Relaxed structures from a DFT study of these cases:
- the Ru-H pair (Ru on Al's site and interstitial H) in Al (Fm-3m); 108-site supercell
- Ru on Al's site in Al (Fm-3m); 108-site supercell
- interstitial H in Al (Fm-3m); 108-site supercell

They can include metastable forms, forms that only their symmetry keeps from distorting, and reference structures, such as a clean host or a free molecule. Many lattices were held, and may come from another functional. Learned potentials proposed many of the starting structures, and made any amorphous part.

A supercell with Ru in place of Al and interstitial H (107 Al, 1 H and 1 Ru atoms), relaxed in r2SCAN:
109
Lattice="0 0 11.9621 11.9621 0 0 0 11.9621 0" pbc="T T T"
Al 6.034 1.955 0.001
Al 3.986 3.993 0.001
Al 1.99 5.977 0
Al 0.006 7.974 0.001
Al 7.97 7.965 0.005
Al 9.93 10.021 0.001
Al 3.978 11.957 0.005
H 7.084 11.071 0.891
Al 9.93 -0.001 1.941
Al 7.974 1.955 1.941
Al 2.005 0.002 1.995
Al 5.933 0.046 2.042
Al 3.985 2.005 1.991
Al 11.95 1.979 1.976
Al 1.989 3.996 2.003
Al 5.996 3.974 1.978
Al 9.953 3.975 1.976
Al 0.009 5.976 2.003
Al 3.983 5.978 2.006
Al 7.977 5.992 1.995
Al 1.991 7.971 2.006
Al 5.985 7.984 1.99
Al 9.98 7.972 1.991
Al 8.02 9.921 2.042
Al 3.997 9.972 1.99
Al 11.948 9.984 1.978
Al 0.006 -0.001 3.988
Al 3.957 0.005 4.017
Al 1.986 2.009 3.993
Al 5.984 2.005 3.99
Al 9.952 1.978 3.96
Al 3.983 3.995 3.992
Al 7.974 3.993 3.988
Al 11.959 3.985 3.982
Al 1.992 5.98 3.992
Al 5.969 5.978 3.991
Al 9.984 5.973 3.993
Al 7.98 7.945 4.017
Al 0.007 7.97 3.992
Al 3.985 7.972 3.99
Al 1.991 9.957 3.991
Al 5.985 9.972 3.978
Al 9.98 9.971 3.99
Al 7.97 11.957 3.997
Al 1.99 0 5.985
Al 5.98 0.002 5.97
Al 9.973 0.003 5.966
Al 0.004 2.002 5.979
Al 3.982 2.009 5.989
Al 7.978 1.999 5.966
Al 1.994 3.994 5.981
Al 5.972 3.996 5.986
Al 9.976 3.992 5.979
Al 0.006 5.981 5.981
Al 3.983 5.98 5.982
Al 7.975 5.977 5.985
Al 1.992 7.97 5.982
Al 5.969 7.971 5.984
Al 9.984 7.969 5.989
Al 0.009 9.96 5.986
Al 3.983 9.957 5.984
Al 7.977 9.967 5.97
Al 7.977 0.003 7.926
Al 0.007 0.002 7.967
Al 3.986 -0.001 7.969
Al 1.995 2.002 7.971
Al 5.998 1.979 7.987
Al 9.958 1.984 7.98
Al -0.001 3.987 7.975
Al 3.992 3.985 7.977
Al 7.977 3.995 7.967
Al 1.994 5.981 7.969
Al 5.972 5.976 7.966
Al 9.976 5.983 7.971
Al 3.983 7.97 7.968
Al 7.974 7.974 7.969
Al 11.959 7.98 7.977
Al 1.989 9.96 7.966
Al 5.996 9.984 7.988
Al 9.953 9.986 7.987
Al 2.009 0.003 9.963
Al 6.034 -0.001 10.007
Al 9.95 0.012 9.987
Al 4.014 1.978 9.985
Al 7.987 1.975 9.987
Al 11.957 1.984 9.979
Al 1.995 3.992 9.961
Al 5.998 3.975 9.984
Al 9.958 3.982 9.979
Al 0.004 5.983 9.961
Al 3.982 5.973 9.953
Al 7.978 5.996 9.963
Al 1.986 7.969 9.953
Al 5.984 7.972 9.957
Al 9.952 8.002 9.985
Al 3.985 9.971 9.957
Al 7.974 10.021 10.007
Al 11.95 9.986 9.984
Ru 8.075 0.101 11.861
Al 9.95 1.975 11.95
Al 5.933 9.921 11.916
Al 0.048 0.003 11.959
Al 2.009 1.999 11.959
Al 0.007 3.995 11.96
Al 7.977 4.036 11.959
Al 5.98 5.992 11.96
Al 9.973 5.996 11.959
Al 3.957 7.945 11.957
Al 2.005 9.967 11.96

A supercell with Ru in place of Al and interstitial H (107 Al, 1 H and 1 Ru atoms), relaxed in r2SCAN:
109
Lattice="0 0 11.9621 11.9621 0 0 0 11.9621 0" pbc="T T T"
Al 5.999 1.95 0.023
Al 1.994 1.998 0
Al 9.925 1.951 0.005
Al 3.976 3.997 0.004
Al 7.969 4.036 0.016
Al 5.972 5.985 0.004
Al 9.972 5.981 0
Al 7.973 7.94 0.001
Al 0.009 7.963 0.004
Al 1.997 9.96 0.004
Al 6.029 10.017 -0.001
Al 9.924 9.987 0.023
Al 0.049 11.957 0.016
Al 3.953 11.96 0.001
Al 7.973 1.946 1.946
Al 9.921 11.96 1.946
Al 3.999 1.98 1.984
Al 11.947 1.978 1.979
Al 1.995 3.991 2.003
Al 5.99 3.973 1.986
Al 9.953 3.972 1.979
Al 0.003 5.982 2.003
Al 3.982 5.984 2.007
Al 7.973 5.983 2.002
Al 1.997 7.969 2.007
Al 5.996 7.992 1.98
Al 9.954 7.986 1.984
Al 4.005 9.984 1.98
Al 7.971 10.011 1.953
Al 11.948 9.978 1.986
Al 1.996 11.96 2.002
Al 6.024 11.959 1.953
Al 0.004 -0.001 3.994
Al 2.001 2.006 3.985
Al 5.996 1.978 3.973
Al 9.952 1.978 3.968
Al 0.003 3.991 3.974
Al 3.992 3.985 3.984
Al 7.974 3.992 3.994
Al 1.996 5.984 3.992
Al 5.97 5.98 3.991
Al 9.98 5.989 3.985
Al 3.988 7.975 3.982
Al 7.973 7.962 3.989
Al 11.96 7.979 3.984
Al 1.993 9.958 3.991
Al 5.989 9.976 3.963
Al 9.953 9.983 3.973
Al 3.975 11.961 3.989
Al 7.973 11.96 4.02
Al 1.991 0.001 5.983
Al 9.966 0.005 5.987
Al 0.031 2.015 5.952
Al 3.986 2.003 5.983
Al 7.98 1.992 5.987
Al 2.004 4 5.974
Al 5.977 3.986 5.985
Al 9.99 4.019 5.952
Al 0.013 5.992 5.974
Al 3.983 5.982 5.981
Al 7.976 5.978 5.983
Al 1.995 7.97 5.981
Al 5.965 7.961 5.976
Al 9.978 7.973 5.983
Al 7.967 9.939 5.959
Al -0.001 9.965 5.985
Al 3.974 9.952 5.976
Al 5.951 11.955 5.959
Al 10.049 2.074 7.902
Al 7.901 11.889 7.875
Al 3.981 0 7.97
Al 11.958 0.009 7.975
Al 1.996 2.006 7.969
Al 6.004 1.975 7.998
Al 0.029 4.016 7.966
Al 3.994 3.984 7.978
Al 7.984 3.983 7.975
Al 2.001 5.989 7.969
Al 5.974 5.977 7.972
Al 9.981 5.983 7.969
Al 3.984 7.972 7.976
Al 7.974 7.969 7.97
Al 11.958 7.981 7.978
Al 1.989 9.961 7.972
Al 5.969 9.957 7.984
Al 9.95 9.992 7.998
H 8.971 0.996 8.93
Al 1.993 0 9.965
Al 6.029 0.003 10.011
Al 4.004 1.978 9.983
Al 11.94 1.976 9.976
Al 1.995 3.99 9.957
Al 5.984 3.981 9.99
Al 9.951 3.965 9.976
Al 0.003 5.982 9.957
Al 3.982 5.982 9.959
Al 7.975 5.981 9.965
Al 1.995 7.969 9.959
Al 5.997 7.991 9.984
Al 9.953 7.991 9.983
Al 4.004 9.985 9.984
Al 7.977 10.017 10.011
Al 11.956 9.971 9.99
Al 7.929 1.992 10.092
Al 9.967 11.916 10.092
Ru 7.975 0 11.952
Al 0.003 3.99 11.957
Al 1.994 5.982 11.959
Al 3.981 7.968 11.96

A supercell with Ru in place of Al and interstitial H (107 Al, 1 H and 1 Ru atoms), relaxed in r2SCAN:
109
Lattice="0 0 11.9621 11.9621 0 0 0 11.9621 0" pbc="T T T"
Al 0.04 0.001 -0.001
Ru 8.013 0.018 0.038
Al 6.039 1.974 0.023
Al 9.936 1.956 0.01
Al 7.982 4.034 0.007
Al 1.99 5.974 0.002
Al 5.978 5.985 0.001
Al 9.974 5.986 -0.001
Al 3.975 7.947 0.019
Al -0.001 7.968 0.002
Al 1.981 9.96 0.019
Al 9.926 10.018 0.003
Al 6.033 0.003 1.947
Al 2.002 0 1.995
Al 9.933 0.004 1.958
Al 4.009 1.977 1.974
Al 7.985 1.956 1.961
Al 11.948 1.979 1.978
Al 1.994 3.992 2.002
Al 5.998 3.976 1.983
Al 9.958 3.975 1.983
Al 0.002 5.978 2.003
Al 3.983 5.975 2.01
Al 7.974 5.986 1.999
Al 1.989 7.967 2.01
Al 5.994 7.992 1.981
Al 9.955 7.996 1.981
Al 4.007 9.982 1.978
Al 7.977 10.018 1.952
Al 11.944 9.984 1.982
Al 3.982 0 3.99
Al 7.974 0.001 4.027
Al 11.959 0.001 3.984
Al 1.988 2.01 3.983
Al 5.996 1.977 3.972
Al 9.953 1.979 3.973
Al 3.99 3.989 3.979
Al 7.972 3.991 3.993
Al 11.955 3.986 3.98
Al 1.994 5.98 3.993
Al 5.972 5.976 3.988
Al 9.977 5.978 3.989
Al 3.99 7.976 3.987
Al 7.977 7.968 3.987
Al 11.958 7.979 3.983
Al 1.993 9.959 3.991
Al 5.996 9.984 3.969
Al 9.956 9.984 3.969
Al 1.967 0.006 5.955
Al 9.969 0 5.989
Al 3.978 2.024 5.957
Al 7.969 1.993 5.991
Al 11.958 2.01 5.976
Al 1.99 4.001 5.977
Al 5.971 3.989 5.983
Al 9.977 3.992 5.981
Al 0.005 5.98 5.981
Al 3.982 5.981 5.981
Al 7.977 5.974 5.978
Al 1.997 7.973 5.984
Al 5.974 7.953 5.961
Al 9.985 7.967 5.977
Al 0.004 9.959 5.98
Al 3.987 9.96 5.98
Al 7.994 9.96 5.968
Al 5.972 11.956 5.986
Al 3.899 0.065 7.887
Al 6.052 9.911 7.929
Al 0.003 0 7.969
Al 1.969 2.024 7.966
Al 5.991 1.968 8.002
Al 9.949 1.977 7.997
Al 3.99 3.983 7.977
Al 7.972 3.992 7.97
Al 11.954 3.989 7.977
Al 1.994 5.981 7.969
Al 5.969 5.981 7.971
Al 9.984 5.975 7.971
Al 7.994 7.947 7.962
Al 0 7.976 7.977
Al 3.989 7.98 7.977
Al 1.992 9.96 7.974
Al 9.952 9.982 7.994
Al 7.964 11.954 7.956
H 4.971 11.005 8.958
Al 9.922 0.003 10.02
Al 4.014 1.968 9.978
Al 7.997 1.974 10.027
Al 11.947 1.977 9.983
Al 1.996 3.989 9.958
Al 5.995 3.972 9.983
Al 9.958 3.976 9.985
Al 0.001 5.976 9.959
Al 3.984 5.981 9.956
Al 7.976 5.985 9.965
Al 1.974 7.953 9.961
Al 5.989 7.997 9.976
Al 9.956 7.992 9.982
Al 3.942 9.911 10.04
Al 7.971 10.015 10.013
Al 11.944 9.984 9.983
Al 1.999 11.956 9.96
Al 6.099 0.05 10.087
Al 2.004 1.993 11.957
Al 0.006 3.991 11.959
Al 3.983 3.992 11.959
Al 7.972 7.952 11.959
Al 6.025 10.015 11.958
Al 3.969 11.954 11.952

A supercell with Ru in place of Al and interstitial H (107 Al, 1 H and 1 Ru atoms), relaxed in r2SCAN:
109
Lattice="0 0 11.9621 11.9621 0 0 0 11.9621 0" pbc="T T T"
Al 0.041 0 0
Al 3.948 0 0
Ru 7.935 0 0
H 9.616 0 0
Al 1.986 1.999 0
Al 6.016 1.954 0
Al 9.942 2.02 0
Al 0.015 4.007 0
Al 3.98 3.995 0
Al 7.969 4.025 0
Al 1.997 5.981 0
Al 5.972 5.981 0
Al 9.97 5.981 0
Al 7.969 7.937 0
Al 0.015 7.955 0
Al 3.98 7.968 0
Al 9.942 9.942 0
Al 1.986 9.963 0
Al 6.016 10.008 0
Al 1.986 0 1.999
Al 6.016 0 1.954
Al 9.942 0 2.02
Al 4.001 1.98 1.98
Al 7.978 1.956 1.956
Al 11.941 1.982 1.982
Al 1.995 3.991 2.006
Al 5.994 3.971 1.982
Al 9.956 3.981 1.988
Al 0.004 5.981 2.008
Al 3.982 5.981 2.007
Al 7.972 5.981 1.999
Al 1.995 7.971 2.006
Al 5.994 7.991 1.982
Al 9.956 7.981 1.988
Al 4.001 9.982 1.98
Al 7.978 10.007 1.956
Al 11.941 9.98 1.982
Al 0.015 0 4.007
Al 3.98 0 3.995
Al 7.969 0 4.025
Al 1.995 2.006 3.991
Al 5.994 1.982 3.971
Al 9.956 1.988 3.981
Al -0.001 3.987 3.987
Al 3.989 3.985 3.985
Al 7.975 3.994 3.994
Al 1.995 5.981 3.996
Al 5.969 5.981 3.993
Al 9.979 5.981 3.995
Al -0.001 7.975 3.987
Al 3.989 7.977 3.985
Al 7.975 7.968 3.994
Al 1.995 9.956 3.991
Al 5.994 9.98 3.971
Al 9.956 9.974 3.981
Al 1.997 0 5.981
Al 5.972 0 5.981
Al 9.97 0 5.981
Al 0.004 2.008 5.981
Al 3.982 2.007 5.981
Al 7.972 1.999 5.981
Al 1.995 3.996 5.981
Al 5.969 3.993 5.981
Al 9.979 3.995 5.981
Al 0.012 5.981 5.981
Al 3.981 5.981 5.981
Al 7.973 5.981 5.981
Al 1.995 7.967 5.981
Al 5.969 7.969 5.981
Al 9.979 7.967 5.981
Al 0.004 9.954 5.981
Al 3.982 9.956 5.981
Al 7.972 9.963 5.981
Al 7.969 0 7.937
Al 0.015 0 7.955
Al 3.98 0 7.968
Al 1.995 2.006 7.971
Al 5.994 1.982 7.991
Al 9.956 1.988 7.981
Al -0.001 3.987 7.975
Al 3.989 3.985 7.977
Al 7.975 3.994 7.968
Al 1.995 5.981 7.967
Al 5.969 5.981 7.969
Al 9.979 5.981 7.967
Al -0.001 7.975 7.975
Al 3.989 7.977 7.977
Al 7.975 7.968 7.968
Al 1.995 9.956 7.971
Al 5.994 9.98 7.991
Al 9.956 9.974 7.981
Al 9.942 0 9.942
Al 1.986 0 9.963
Al 6.016 0 10.008
Al 4.001 1.98 9.982
Al 7.978 1.956 10.007
Al 11.941 1.982 9.98
Al 1.995 3.991 9.956
Al 5.994 3.971 9.98
Al 9.956 3.981 9.974
Al 0.004 5.981 9.954
Al 3.982 5.981 9.956
Al 7.972 5.981 9.963
Al 1.995 7.971 9.956
Al 5.994 7.991 9.98
Al 9.956 7.981 9.974
Al 4.001 9.982 9.982
Al 7.978 10.007 10.007
Al 11.941 9.98 9.98

A supercell with Ru in place of Al and interstitial H (107 Al, 1 H and 1 Ru atoms), relaxed in r2SCAN:
109
Lattice="0 0 11.9621 11.9621 0 0 0 11.9621 0" pbc="T T T"
Al 0.004 3.993 0.002
Al 3.981 3.994 -0.001
Al 1.993 5.982 0
Al 9.972 5.977 -0.001
Al 7.983 7.947 0.008
Al 3.982 7.971 0.002
Al 11.958 7.979 0.01
Al 1.998 9.965 -0.001
Al 0.027 11.954 0.008
Ru 7.979 11.957 0.005
Al 6.022 0.004 1.947
Al 9.917 0.033 1.943
Al 7.971 1.953 1.947
Al 7.942 10.019 1.943
H 9.907 10.03 1.932
Al 1.998 0.001 1.998
Al 4.004 1.982 1.979
Al 11.945 1.982 1.978
Al 1.995 3.991 2.005
Al 5.993 3.971 1.979
Al 9.952 3.965 1.977
Al 0.006 5.975 2.005
Al 3.984 5.979 2.005
Al 7.974 5.977 1.998
Al 2 7.968 2.005
Al 5.993 7.992 1.978
Al 9.962 7.951 1.987
Al 0.024 9.975 1.987
Al 4.01 9.985 1.977
Al 1.994 2.002 3.992
Al 5.997 1.978 3.97
Al 9.953 1.982 3.97
Al 3.989 3.986 3.988
Al 7.977 3.993 3.991
Al 11.958 3.985 3.983
Al 1.996 5.978 3.998
Al 5.973 5.981 3.992
Al 9.979 5.975 3.994
Al 3.99 7.979 3.983
Al 7.985 7.979 3.983
Al 11.959 7.978 3.984
Al 2 9.957 3.994
Al 5.993 9.984 3.97
Al 9.962 9.975 4.011
Al 3.982 11.96 3.991
Al 7.983 11.954 4.015
Al 11.958 11.952 3.983
Al 1.993 0 5.98
Al 5.977 0.002 5.98
Al 9.972 0.001 5.985
Al 0.005 2.002 5.981
Al 3.982 2.005 5.982
Al 7.973 1.998 5.98
Al 1.994 3.993 5.981
Al 5.97 3.993 5.982
Al 9.979 3.991 5.983
Al 0.011 5.978 5.984
Al 3.982 5.981 5.981
Al 7.975 5.982 5.98
Al 1.996 7.964 5.984
Al 5.973 7.97 5.981
Al 9.979 7.968 5.987
Al 0.006 9.957 5.987
Al 3.984 9.958 5.983
Al 7.974 9.965 5.985
Al 7.973 0.001 7.942
Al 3.981 0.001 7.968
Al 1.994 2.005 7.969
Al 5.994 1.981 7.99
Al 9.954 1.982 7.991
Al 0 3.986 7.976
Al 3.989 3.986 7.977
Al 7.974 3.994 7.968
Al 1.994 5.981 7.969
Al 5.97 5.98 7.969
Al 9.979 5.979 7.971
Al 3.989 7.974 7.976
Al 7.977 7.971 7.969
Al 11.958 7.979 7.978
Al 1.995 9.958 7.971
Al 5.993 9.983 7.991
Al 9.952 9.985 7.997
Al 0.004 11.96 7.969
Al 1.993 0.002 9.964
Al 6.025 0.002 10.012
Al 9.922 0.004 10.009
Al 4.003 1.981 9.981
Al 7.973 1.95 10.012
Al 11.944 1.978 9.984
Al 1.994 3.993 9.958
Al 5.994 3.972 9.981
Al 9.954 3.971 9.98
Al 0.005 5.981 9.96
Al 3.982 5.98 9.958
Al 7.973 5.982 9.964
Al 1.994 7.97 9.96
Al 5.997 7.993 9.984
Al 9.953 7.992 9.98
Al 4.004 9.983 9.98
Al 7.971 10.015 10.009
Al 11.945 9.984 9.98
Al 9.917 10.019 11.93
Al 3.954 0.001 11.961
Al 1.993 1.998 11.96
Al 6.025 1.95 11.96
Al 9.922 1.953 11.958
Al 7.973 4.02 11.961
Al 5.977 5.982 11.96
Al 6.022 10.015 11.958
